Relaxed structures from a DFT study of an adlayer of SiF on Si-terminated PtSi(011) (axes b < a < c)

They can include metastable forms and reference structures, such as a clean host or a free molecule. Learned potentials proposed many of the starting structures, and made any amorphous part.

A slab (FPt48Si49), relaxed in rev-vdW-DF2 with the first 48 atoms held:
98
Lattice="13.2958 0 0 -5.9615 11.8844 0 0 0 25" pbc="T T F"
Si 6.135 1.099 6
Si 12.101 1.52 6
Si 1.321 4.07 6
Si 7.286 4.491 6
Si -3.494 7.041 6
Si 2.472 7.462 6
Si 4.988 10.012 6
Si -2.342 10.433 6
Pt 3.877 0.831 6.859
Pt 8.06 2.352 6.859
Pt -0.938 3.802 6.859
Pt 3.245 5.323 6.859
Pt 7.544 6.773 6.859
Pt -1.569 8.294 6.859
Pt 2.729 9.744 6.859
Pt 6.912 11.265 6.859
Pt 10.164 0.376 7.21
Pt 1.167 1.826 7.21
Pt 5.35 3.347 7.21
Pt 9.648 4.797 7.21
Pt 0.535 6.318 7.21
Pt 4.834 7.768 7.21
Pt -4.279 9.289 7.21
Pt 0.019 10.739 7.21
Si 7.906 0.108 8.069
Si 10.422 2.658 8.069
Si 3.091 3.079 8.069
Si 5.607 5.629 8.069
Si -1.723 6.051 8.069
Si 0.793 8.601 8.069
Si 6.758 9.022 8.069
Si -4.021 11.572 8.069
Si 4.608 0.151 9.099
Si 7.124 2.701 9.099
Si -0.206 3.122 9.099
Si 2.31 5.672 9.099
Si 8.275 6.093 9.099
Si -2.505 8.643 9.099
Si 3.461 9.065 9.099
Si 5.977 11.615 9.099
Pt 0.567 0.984 9.958
Pt 4.866 2.433 9.958
Pt 9.049 3.955 9.958
Pt 0.051 5.405 9.958
Pt 4.234 6.926 9.958
Pt 8.533 8.376 9.958
Pt -0.58 9.897 9.958
Pt 3.719 11.347 9.958
Pt 6.955 0.473 10.264
Pt 11.178 1.973 10.259
Pt 2.153 3.446 10.283
Pt 6.354 4.944 10.264
Pt -2.68 6.419 10.285
Pt 1.54 7.917 10.259
Pt 5.812 9.382 10.276
Pt -3.265 10.879 10.253
Si 2.866 1.293 11.123
Si 8.949 1.638 11.121
Si -1.986 4.272 11.119
Si 6.53 7.238 11.121
Si -0.713 7.62 11.114
Si 1.707 10.215 11.124
Si 7.81 10.544 11.128
Si 4.122 4.616 11.212
Si 0.752 4.575 12.2
Si -0.415 1.202 12.284
Si 5.556 1.647 12.281
Si 8.084 4.191 12.298
Si 3.308 7.169 12.259
Si 9.256 7.575 12.292
Si -1.555 10.124 12.31
Si 4.423 10.556 12.298
Pt 10.566 0.987 13.024
Pt 1.561 2.398 13.014
Pt 5.74 3.961 13.043
Pt 1.024 6.954 12.953
Pt -3.867 9.887 13.034
Pt 0.424 11.339 13.04
Pt 10.05 5.376 13.114
Pt 5.252 8.354 13.071
Pt 3.612 0.434 13.208
Pt 7.856 1.9 13.204
Pt -1.212 3.395 13.177
Pt 7.304 6.373 13.198
Pt 2.48 9.365 13.201
Pt 6.717 10.793 13.213
Pt -1.727 7.816 13.26
Pt 3.009 4.846 13.495
Si 1.322 0.169 14.152
Si 9.802 3.114 14.18
Si -0.946 5.652 14.176
Si 5.04 6.125 14.175
Si 7.547 8.663 14.204
Si 0.19 9.094 14.159
Si 2.703 11.646 14.185
Si 3.913 2.683 14.25
Si 1.311 5.641 15.002
F 1.645 6.424 16.372

A slab (FPt48Si49), relaxed in rev-vdW-DF2 with the first 48 atoms held:
98
Lattice="13.2958 0 0 -5.9615 11.8844 0 0 0 25" pbc="T T F"
Si 6.135 1.099 6
Si 12.101 1.52 6
Si 1.321 4.07 6
Si 7.286 4.491 6
Si -3.494 7.041 6
Si 2.472 7.462 6
Si 4.988 10.012 6
Si -2.342 10.433 6
Pt 3.877 0.831 6.859
Pt 8.06 2.352 6.859
Pt -0.938 3.802 6.859
Pt 3.245 5.323 6.859
Pt 7.544 6.773 6.859
Pt -1.569 8.294 6.859
Pt 2.729 9.744 6.859
Pt 6.912 11.265 6.859
Pt 10.164 0.376 7.21
Pt 1.167 1.826 7.21
Pt 5.35 3.347 7.21
Pt 9.648 4.797 7.21
Pt 0.535 6.318 7.21
Pt 4.834 7.768 7.21
Pt -4.279 9.289 7.21
Pt 0.019 10.739 7.21
Si 7.906 0.108 8.069
Si 10.422 2.658 8.069
Si 3.091 3.079 8.069
Si 5.607 5.629 8.069
Si -1.723 6.051 8.069
Si 0.793 8.601 8.069
Si 6.758 9.022 8.069
Si -4.021 11.572 8.069
Si 4.608 0.151 9.099
Si 7.124 2.701 9.099
Si -0.206 3.122 9.099
Si 2.31 5.672 9.099
Si 8.275 6.093 9.099
Si -2.505 8.643 9.099
Si 3.461 9.065 9.099
Si 5.977 11.615 9.099
Pt 0.567 0.984 9.958
Pt 4.866 2.433 9.958
Pt 9.049 3.955 9.958
Pt 0.051 5.405 9.958
Pt 4.234 6.926 9.958
Pt 8.533 8.376 9.958
Pt -0.58 9.897 9.958
Pt 3.719 11.347 9.958
Pt 6.934 0.479 10.268
Pt 11.169 1.959 10.288
Pt 2.139 3.449 10.268
Pt 6.36 4.94 10.265
Pt -2.674 6.416 10.262
Pt 1.538 7.904 10.27
Pt 5.812 9.383 10.257
Pt -3.266 10.877 10.26
Si 2.835 1.302 11.108
Si 8.937 1.643 11.123
Si -1.968 4.273 11.127
Si 4.129 4.612 11.124
Si 6.522 7.24 11.115
Si -0.697 7.582 11.142
Si 1.732 10.215 11.05
Si 7.801 10.552 11.121
Si -0.451 1.224 12.301
Si 5.524 1.692 12.256
Si 8.075 4.219 12.3
Si 0.701 4.613 12.293
Si 3.238 7.143 12.264
Si 9.222 7.606 12.297
Si -1.582 10.15 12.302
Si 4.408 10.546 12.269
Pt 1.532 2.438 13.04
Pt 5.736 3.969 13.048
Pt 10.055 5.444 13.047
Pt 5.223 8.361 13.023
Pt 0.379 11.422 12.984
Pt 10.525 0.941 13.127
Pt 0.897 6.894 13.071
Pt 2.437 9.321 13.105
Pt -3.898 9.901 13.064
Pt 3.557 0.45 13.186
Pt 7.859 1.941 13.203
Pt -1.253 3.386 13.209
Pt 3.021 4.878 13.207
Pt 7.259 6.373 13.199
Pt 6.699 10.812 13.204
Pt -1.755 7.892 13.273
Si 2.654 11.585 14.139
Si 1.292 0.184 14.171
Si 3.816 2.729 14.157
Si 9.775 3.17 14.186
Si -1.002 5.671 14.188
Si 4.971 6.121 14.156
Si 7.482 8.657 14.166
Si 0.241 9.053 14.19
Si 0.758 10.998 15.431
F -0.129 11.877 16.456

A slab (FPt48Si49), relaxed in rev-vdW-DF2 with the first 48 atoms held:
98
Lattice="13.2958 0 0 -5.9615 11.8844 0 0 0 25" pbc="T T F"
Si 6.135 1.099 6
Si 12.101 1.52 6
Si 1.321 4.07 6
Si 7.286 4.491 6
Si -3.494 7.041 6
Si 2.472 7.462 6
Si 4.988 10.012 6
Si -2.342 10.433 6
Pt 3.877 0.831 6.859
Pt 8.06 2.352 6.859
Pt -0.938 3.802 6.859
Pt 3.245 5.323 6.859
Pt 7.544 6.773 6.859
Pt -1.569 8.294 6.859
Pt 2.729 9.744 6.859
Pt 6.912 11.265 6.859
Pt 10.164 0.376 7.21
Pt 1.167 1.826 7.21
Pt 5.35 3.347 7.21
Pt 9.648 4.797 7.21
Pt 0.535 6.318 7.21
Pt 4.834 7.768 7.21
Pt -4.279 9.289 7.21
Pt 0.019 10.739 7.21
Si 7.906 0.108 8.069
Si 10.422 2.658 8.069
Si 3.091 3.079 8.069
Si 5.607 5.629 8.069
Si -1.723 6.051 8.069
Si 0.793 8.601 8.069
Si 6.758 9.022 8.069
Si -4.021 11.572 8.069
Si 4.608 0.151 9.099
Si 7.124 2.701 9.099
Si -0.206 3.122 9.099
Si 2.31 5.672 9.099
Si 8.275 6.093 9.099
Si -2.505 8.643 9.099
Si 3.461 9.065 9.099
Si 5.977 11.615 9.099
Pt 0.567 0.984 9.958
Pt 4.866 2.433 9.958
Pt 9.049 3.955 9.958
Pt 0.051 5.405 9.958
Pt 4.234 6.926 9.958
Pt 8.533 8.376 9.958
Pt -0.58 9.897 9.958
Pt 3.719 11.347 9.958
Pt 6.951 0.473 10.267
Pt 11.173 1.971 10.257
Pt 2.129 3.437 10.289
Pt 6.358 4.939 10.258
Pt -2.681 6.411 10.26
Pt 1.548 7.913 10.266
Pt 5.81 9.381 10.276
Pt -3.246 10.885 10.252
Si 2.85 1.304 11.124
Si 8.938 1.647 11.113
Si -1.969 4.269 11.122
Si 4.128 4.607 11.13
Si 6.516 7.227 11.149
Si -0.682 7.574 11.115
Si 1.691 10.214 11.121
Si 7.796 10.582 11.062
Si -0.449 1.204 12.288
Si 5.537 1.668 12.285
Si 8.051 4.218 12.299
Si 0.728 4.583 12.299
Si 3.23 7.134 12.295
Si 9.215 7.567 12.286
Si -1.571 10.137 12.272
Si 4.338 10.535 12.259
Pt -3.91 9.901 12.948
Pt 10.506 0.981 13.013
Pt 5.741 3.977 13.045
Pt 0.91 6.907 13.037
Pt 0.392 11.347 13.045
Pt 1.511 2.367 13.14
Pt 10.036 5.396 13.06
Pt 5.195 8.322 13.065
Pt 6.601 10.786 13.115
Pt 3.613 0.453 13.203
Pt 7.827 1.909 13.195
Pt -1.234 3.388 13.201
Pt 3.01 4.828 13.213
Pt -1.782 7.839 13.191
Pt 2.42 9.324 13.198
Pt 7.271 6.401 13.285
Si 1.353 0.093 14.139
Si 2.654 11.627 14.148
Si 3.852 2.72 14.201
Si 9.779 3.128 14.159
Si -0.985 5.683 14.163
Si 4.946 6.098 14.169
Si 7.527 8.715 14.155
Si 0.145 9.08 14.163
Si 7.425 10.591 15.562
F 6.373 10.991 16.72

A slab (FPt48Si49), relaxed in rev-vdW-DF2 with the first 48 atoms held:
98
Lattice="13.2958 0 0 -5.9615 11.8844 0 0 0 25" pbc="T T F"
Si 6.135 1.099 6
Si 12.101 1.52 6
Si 1.321 4.07 6
Si 7.286 4.491 6
Si -3.494 7.041 6
Si 2.472 7.462 6
Si 4.988 10.012 6
Si -2.342 10.433 6
Pt 3.877 0.831 6.859
Pt 8.06 2.352 6.859
Pt -0.938 3.802 6.859
Pt 3.245 5.323 6.859
Pt 7.544 6.773 6.859
Pt -1.569 8.294 6.859
Pt 2.729 9.744 6.859
Pt 6.912 11.265 6.859
Pt 10.164 0.376 7.21
Pt 1.167 1.826 7.21
Pt 5.35 3.347 7.21
Pt 9.648 4.797 7.21
Pt 0.535 6.318 7.21
Pt 4.834 7.768 7.21
Pt -4.279 9.289 7.21
Pt 0.019 10.739 7.21
Si 7.906 0.108 8.069
Si 10.422 2.658 8.069
Si 3.091 3.079 8.069
Si 5.607 5.629 8.069
Si -1.723 6.051 8.069
Si 0.793 8.601 8.069
Si 6.758 9.022 8.069
Si -4.021 11.572 8.069
Si 4.608 0.151 9.099
Si 7.124 2.701 9.099
Si -0.206 3.122 9.099
Si 2.31 5.672 9.099
Si 8.275 6.093 9.099
Si -2.505 8.643 9.099
Si 3.461 9.065 9.099
Si 5.977 11.615 9.099
Pt 0.567 0.984 9.958
Pt 4.866 2.433 9.958
Pt 9.049 3.955 9.958
Pt 0.051 5.405 9.958
Pt 4.234 6.926 9.958
Pt 8.533 8.376 9.958
Pt -0.58 9.897 9.958
Pt 3.719 11.347 9.958
Pt 6.357 4.944 10.25
Pt -3.271 10.879 10.247
Pt 6.964 0.458 10.326
Pt 11.163 1.973 10.259
Pt 2.139 3.457 10.297
Pt -2.666 6.414 10.275
Pt 1.55 7.903 10.253
Pt 5.809 9.39 10.262
Si 2.818 1.299 11.116
Si -1.947 4.264 11.125
Si 4.128 4.63 11.134
Si 6.523 7.244 11.12
Si -0.666 7.568 11.134
Si 1.731 10.199 11.119
Si 7.799 10.553 11.12
Si 8.938 1.64 11.222
Si 5.569 1.64 12.119
Si -0.381 1.23 12.306
Si 8.112 4.163 12.302
Si 0.797 4.59 12.31
Si 3.262 7.169 12.314
Si 9.242 7.563 12.296
Si -1.532 10.107 12.287
Si 4.404 10.57 12.282
Pt 10.558 1.002 13.04
Pt 5.797 3.938 12.971
Pt 0.962 6.907 13.038
Pt 5.241 8.382 13.035
Pt -3.874 9.872 13.006
Pt 1.615 2.396 13.136
Pt 10.08 5.376 13.059
Pt 3.608 0.395 13.158
Pt -1.165 3.398 13.204
Pt 7.289 6.358 13.185
Pt -1.75 7.82 13.224
Pt 2.43 9.38 13.214
Pt 6.717 10.818 13.207
Pt 0.364 11.398 13.217
Pt 3.115 4.862 13.276
Pt 7.828 1.906 13.492
Si 5.032 6.13 14.146
Si 1.343 0.134 14.157
Si 3.953 2.688 14.175
Si 9.845 3.155 14.188
Si -0.933 5.684 14.211
Si 7.519 8.657 14.173
Si 0.172 9.067 14.181
Si 2.872 11.585 14.332
Si 5.853 1.339 14.88
F 5.988 0.912 16.428

A slab (F4Pt48Si52), relaxed in rev-vdW-DF2 with the first 48 atoms held:
104
Lattice="13.2958 0 0 -5.9615 11.8844 0 0 0 25" pbc="T T F"
Si 6.135 1.099 6
Si 12.101 1.52 6
Si 1.321 4.07 6
Si 7.286 4.491 6
Si -3.494 7.041 6
Si 2.472 7.462 6
Si 4.988 10.012 6
Si -2.342 10.433 6
Pt 3.877 0.831 6.859
Pt 8.06 2.352 6.859
Pt -0.938 3.802 6.859
Pt 3.245 5.323 6.859
Pt 7.544 6.773 6.859
Pt -1.569 8.294 6.859
Pt 2.729 9.744 6.859
Pt 6.912 11.265 6.859
Pt 10.164 0.376 7.21
Pt 1.167 1.826 7.21
Pt 5.35 3.347 7.21
Pt 9.648 4.797 7.21
Pt 0.535 6.318 7.21
Pt 4.834 7.768 7.21
Pt -4.279 9.289 7.21
Pt 0.019 10.739 7.21
Si 7.906 0.108 8.069
Si 10.422 2.658 8.069
Si 3.091 3.079 8.069
Si 5.607 5.629 8.069
Si -1.723 6.051 8.069
Si 0.793 8.601 8.069
Si 6.758 9.022 8.069
Si -4.021 11.572 8.069
Si 4.608 0.151 9.099
Si 7.124 2.701 9.099
Si -0.206 3.122 9.099
Si 2.31 5.672 9.099
Si 8.275 6.093 9.099
Si -2.505 8.643 9.099
Si 3.461 9.065 9.099
Si 5.977 11.615 9.099
Pt 0.567 0.984 9.958
Pt 4.866 2.433 9.958
Pt 9.049 3.955 9.958
Pt 0.051 5.405 9.958
Pt 4.234 6.926 9.958
Pt 8.533 8.376 9.958
Pt -0.58 9.897 9.958
Pt 3.719 11.347 9.958
Pt 6.96 0.502 10.216
Pt 11.164 1.965 10.324
Pt 2.138 3.437 10.266
Pt 6.353 4.949 10.323
Pt -2.665 6.414 10.25
Pt 1.536 7.9 10.252
Pt 5.816 9.383 10.253
Pt -3.28 10.878 10.272
Si 1.753 10.206 11.042
Si -1.925 4.268 11.122
Si 4.092 4.64 11.119
Si -0.699 7.593 11.136
Si 7.776 10.575 11.134
Si 2.806 1.291 11.204
Si 8.935 1.64 11.175
Si 6.535 7.242 11.213
Si 5.418 1.629 12.194
Si 8.051 4.221 12.199
Si -0.518 1.279 12.316
Si 0.684 4.638 12.295
Si 3.247 7.166 12.25
Si 9.183 7.683 12.265
Si -1.648 10.194 12.324
Si 4.385 10.596 12.32
Pt 0.399 11.371 12.762
Pt 1.485 2.474 13.045
Pt 5.746 3.91 13.004
Pt 10.024 5.559 12.958
Pt 0.891 6.929 13.05
Pt 5.243 8.378 13.025
Pt 2.48 9.323 13.116
Pt -3.946 9.948 13.073
Pt 10.446 0.958 13.217
Pt 3.022 4.929 13.223
Pt 6.663 10.887 13.225
Pt 7.792 1.944 13.335
Pt -1.313 3.455 13.284
Pt -1.76 7.938 13.259
Pt 3.56 0.484 13.453
Pt 7.252 6.346 13.513
Si 0.243 9.159 14.103
Si -0.988 5.742 14.168
Si 7.462 8.741 14.199
Si 2.431 11.575 14.228
Si 1.224 0.276 14.258
Si 3.692 2.867 14.297
Si 9.726 3.196 14.252
Si 4.91 6.205 14.257
Si 8.759 5.26 15.031
Si 6.079 2.533 15.068
Si 4.888 0.488 15.5
Si 0.713 10.77 15.759
F 6.557 3.417 16.342
F 9.319 5.965 16.365
F 4.031 0.639 16.875
F 1.017 10.359 17.295

A slab (F4Pt48Si52), relaxed in rev-vdW-DF2 with the first 48 atoms held:
104
Lattice="13.2958 0 0 -5.9615 11.8844 0 0 0 25" pbc="T T F"
Si 6.135 1.099 6
Si 12.101 1.52 6
Si 1.321 4.07 6
Si 7.286 4.491 6
Si -3.494 7.041 6
Si 2.472 7.462 6
Si 4.988 10.012 6
Si -2.342 10.433 6
Pt 3.877 0.831 6.859
Pt 8.06 2.352 6.859
Pt -0.938 3.802 6.859
Pt 3.245 5.323 6.859
Pt 7.544 6.773 6.859
Pt -1.569 8.294 6.859
Pt 2.729 9.744 6.859
Pt 6.912 11.265 6.859
Pt 10.164 0.376 7.21
Pt 1.167 1.826 7.21
Pt 5.35 3.347 7.21
Pt 9.648 4.797 7.21
Pt 0.535 6.318 7.21
Pt 4.834 7.768 7.21
Pt -4.279 9.289 7.21
Pt 0.019 10.739 7.21
Si 7.906 0.108 8.069
Si 10.422 2.658 8.069
Si 3.091 3.079 8.069
Si 5.607 5.629 8.069
Si -1.723 6.051 8.069
Si 0.793 8.601 8.069
Si 6.758 9.022 8.069
Si -4.021 11.572 8.069
Si 4.608 0.151 9.099
Si 7.124 2.701 9.099
Si -0.206 3.122 9.099
Si 2.31 5.672 9.099
Si 8.275 6.093 9.099
Si -2.505 8.643 9.099
Si 3.461 9.065 9.099
Si 5.977 11.615 9.099
Pt 0.567 0.984 9.958
Pt 4.866 2.433 9.958
Pt 9.049 3.955 9.958
Pt 0.051 5.405 9.958
Pt 4.234 6.926 9.958
Pt 8.533 8.376 9.958
Pt -0.58 9.897 9.958
Pt 3.719 11.347 9.958
Pt 5.808 9.382 10.249
Pt 6.945 0.478 10.283
Pt 11.163 1.968 10.273
Pt 2.143 3.45 10.272
Pt 6.362 4.935 10.269
Pt -2.675 6.413 10.268
Pt 1.551 7.901 10.263
Pt -3.269 10.883 10.263
Si 2.844 1.301 11.146
Si -1.962 4.27 11.119
Si 4.133 4.612 11.121
Si 6.511 7.24 11.12
Si -0.678 7.57 11.113
Si 1.721 10.212 11.079
Si 7.795 10.554 11.124
Si 8.925 1.666 11.171
Si 5.525 1.631 12.222
Si -0.422 1.232 12.291
Si 8.053 4.193 12.289
Si 0.727 4.617 12.295
Si 3.248 7.161 12.272
Si 9.203 7.577 12.288
Si -1.562 10.119 12.302
Si 4.414 10.562 12.272
Pt 1.583 2.439 13.042
Pt 5.712 3.926 13.034
Pt 10.034 5.397 13.035
Pt 5.226 8.379 13.032
Pt -3.903 9.879 13.029
Pt 0.442 11.363 13.036
Pt 10.515 0.991 13.068
Pt 0.917 6.905 13.085
Pt 2.457 9.326 13.146
Pt -1.218 3.389 13.194
Pt 3.045 4.905 13.212
Pt 7.241 6.358 13.195
Pt -1.774 7.822 13.195
Pt 6.701 10.83 13.208
Pt 3.606 0.375 13.309
Pt 7.782 1.964 13.389
Si 7.49 8.656 14.149
Si 0.191 9.061 14.118
Si 2.755 11.588 14.125
Si 1.286 0.206 14.193
Si 3.825 2.757 14.179
Si 9.811 3.18 14.171
Si -0.983 5.674 14.192
Si 4.978 6.145 14.188
Si 4.617 0.401 15.517
Si 6.678 1.694 15.56
Si -0.14 10.285 16.078
Si 1.856 11.587 16.287
F 6.729 2.992 16.53
F 3.6 0.752 16.744
F -0.572 9.499 17.428
F 2.769 11.387 17.603

A slab (F4Pt48Si52), relaxed in rev-vdW-DF2 with the first 48 atoms held:
104
Lattice="13.2958 0 0 -5.9615 11.8844 0 0 0 25" pbc="T T F"
Si 6.135 1.099 6
Si 12.101 1.52 6
Si 1.321 4.07 6
Si 7.286 4.491 6
Si -3.494 7.041 6
Si 2.472 7.462 6
Si 4.988 10.012 6
Si -2.342 10.433 6
Pt 3.877 0.831 6.859
Pt 8.06 2.352 6.859
Pt -0.938 3.802 6.859
Pt 3.245 5.323 6.859
Pt 7.544 6.773 6.859
Pt -1.569 8.294 6.859
Pt 2.729 9.744 6.859
Pt 6.912 11.265 6.859
Pt 10.164 0.376 7.21
Pt 1.167 1.826 7.21
Pt 5.35 3.347 7.21
Pt 9.648 4.797 7.21
Pt 0.535 6.318 7.21
Pt 4.834 7.768 7.21
Pt -4.279 9.289 7.21
Pt 0.019 10.739 7.21
Si 7.906 0.108 8.069
Si 10.422 2.658 8.069
Si 3.091 3.079 8.069
Si 5.607 5.629 8.069
Si -1.723 6.051 8.069
Si 0.793 8.601 8.069
Si 6.758 9.022 8.069
Si -4.021 11.572 8.069
Si 4.608 0.151 9.099
Si 7.124 2.701 9.099
Si -0.206 3.122 9.099
Si 2.31 5.672 9.099
Si 8.275 6.093 9.099
Si -2.505 8.643 9.099
Si 3.461 9.065 9.099
Si 5.977 11.615 9.099
Pt 0.567 0.984 9.958
Pt 4.866 2.433 9.958
Pt 9.049 3.955 9.958
Pt 0.051 5.405 9.958
Pt 4.234 6.926 9.958
Pt 8.533 8.376 9.958
Pt -0.58 9.897 9.958
Pt 3.719 11.347 9.958
Pt 6.961 0.47 10.296
Pt 11.164 1.971 10.284
Pt 2.142 3.446 10.284
Pt 6.359 4.935 10.281
Pt -2.686 6.422 10.276
Pt 1.543 7.894 10.303
Pt 5.807 9.384 10.257
Pt -3.265 10.879 10.254
Si 2.834 1.294 11.113
Si -1.928 4.277 11.066
Si 4.111 4.644 11.122
Si 6.507 7.244 11.119
Si -0.691 7.59 11.107
Si 1.743 10.208 11.111
Si 7.804 10.547 11.126
Si 8.914 1.666 11.216
Si 5.519 1.684 12.186
Si -0.394 1.177 12.275
Si 8.129 4.233 12.303
Si 0.786 4.587 12.264
Si 3.242 7.152 12.301
Si 9.21 7.649 12.273
Si -1.542 10.148 12.273
Si 4.407 10.538 12.268
Pt 10.531 0.938 13.035
Pt 5.827 3.951 13.007
Pt 10.054 5.513 13.015
Pt 5.21 8.373 13.03
Pt -3.853 9.922 13.033
Pt 0.384 11.476 13.003
Pt 1.567 2.396 13.079
Pt -1.178 3.364 13.105
Pt 3.596 0.464 13.211
Pt 7.257 6.412 13.196
Pt 0.949 6.842 13.167
Pt -1.715 7.895 13.217
Pt 2.422 9.348 13.226
Pt 6.711 10.794 13.211
Pt 3.092 4.852 13.258
Pt 7.898 2.018 13.524
Si 1.3 0.146 14.191
Si 3.797 2.719 14.248
Si 9.955 3.139 14.224
Si -0.964 5.621 14.15
Si 4.992 6.144 14.189
Si 7.524 8.678 14.206
Si 0.242 8.996 14.23
Si 2.761 11.578 14.186
Si 6.029 2.72 15.173
Si -0.228 10.998 15.348
Si 10.475 5.061 15.474
Si 7.346 0.745 15.803
F -1.619 11.119 16.163
F 6.359 3.804 16.33
F 9.634 5.944 16.528
F 8.027 1.165 17.211

A slab (F4Pt48Si52), relaxed in rev-vdW-DF2 with the first 48 atoms held:
104
Lattice="13.2958 0 0 -5.9615 11.8844 0 0 0 25" pbc="T T F"
Si 6.135 1.099 6
Si 12.101 1.52 6
Si 1.321 4.07 6
Si 7.286 4.491 6
Si -3.494 7.041 6
Si 2.472 7.462 6
Si 4.988 10.012 6
Si -2.342 10.433 6
Pt 3.877 0.831 6.859
Pt 8.06 2.352 6.859
Pt -0.938 3.802 6.859
Pt 3.245 5.323 6.859
Pt 7.544 6.773 6.859
Pt -1.569 8.294 6.859
Pt 2.729 9.744 6.859
Pt 6.912 11.265 6.859
Pt 10.164 0.376 7.21
Pt 1.167 1.826 7.21
Pt 5.35 3.347 7.21
Pt 9.648 4.797 7.21
Pt 0.535 6.318 7.21
Pt 4.834 7.768 7.21
Pt -4.279 9.289 7.21
Pt 0.019 10.739 7.21
Si 7.906 0.108 8.069
Si 10.422 2.658 8.069
Si 3.091 3.079 8.069
Si 5.607 5.629 8.069
Si -1.723 6.051 8.069
Si 0.793 8.601 8.069
Si 6.758 9.022 8.069
Si -4.021 11.572 8.069
Si 4.608 0.151 9.099
Si 7.124 2.701 9.099
Si -0.206 3.122 9.099
Si 2.31 5.672 9.099
Si 8.275 6.093 9.099
Si -2.505 8.643 9.099
Si 3.461 9.065 9.099
Si 5.977 11.615 9.099
Pt 0.567 0.984 9.958
Pt 4.866 2.433 9.958
Pt 9.049 3.955 9.958
Pt 0.051 5.405 9.958
Pt 4.234 6.926 9.958
Pt 8.533 8.376 9.958
Pt -0.58 9.897 9.958
Pt 3.719 11.347 9.958
Pt 6.96 0.459 10.3
Pt 11.176 1.97 10.263
Pt 2.133 3.452 10.282
Pt 6.355 4.935 10.287
Pt -2.655 6.415 10.282
Pt 1.544 7.92 10.275
Pt 5.8 9.382 10.274
Pt -3.274 10.883 10.254
Si 2.832 1.302 11.107
Si -1.936 4.266 11.127
Si 4.106 4.645 11.122
Si 6.501 7.24 11.116
Si 1.764 10.201 11.124
Si 7.775 10.582 11.117
Si 8.94 1.65 11.18
Si -0.684 7.578 11.216
Si 5.549 1.673 12.189
Si 9.263 7.572 12.201
Si -0.387 1.197 12.309
Si 8.156 4.209 12.27
Si 0.784 4.628 12.276
Si 3.274 7.17 12.3
Si -1.496 10.09 12.266
Si 4.454 10.533 12.275
Pt 10.584 0.967 13.015
Pt 5.87 3.944 13.021
Pt 10.101 5.403 13.028
Pt -3.772 9.951 12.968
Pt 0.364 11.419 13.009
Pt 1.561 2.417 13.087
Pt 0.964 6.913 13.052
Pt 5.24 8.346 13.095
Pt 3.613 0.499 13.19
Pt -1.144 3.408 13.198
Pt 7.307 6.389 13.171
Pt 2.469 9.38 13.248
Pt 3.102 4.86 13.26
Pt 6.764 10.779 13.259
Pt 7.899 1.954 13.385
Pt -1.756 7.83 13.521
Si 1.33 0.161 14.209
Si 3.789 2.726 14.241
Si 9.913 3.186 14.174
Si 5.021 6.103 14.162
Si 7.552 8.632 14.177
Si 2.825 11.613 14.206
Si -0.842 5.655 14.301
Si 0.286 9.008 14.309
Si -3.499 8.548 15
Si 6 2.753 15.181
Si -0.124 11.029 15.399
Si 7.387 0.838 15.766
F -1.551 11.256 16.125
F 6.302 3.841 16.342
F -3.247 9.126 16.479
F 8.087 1.284 17.156
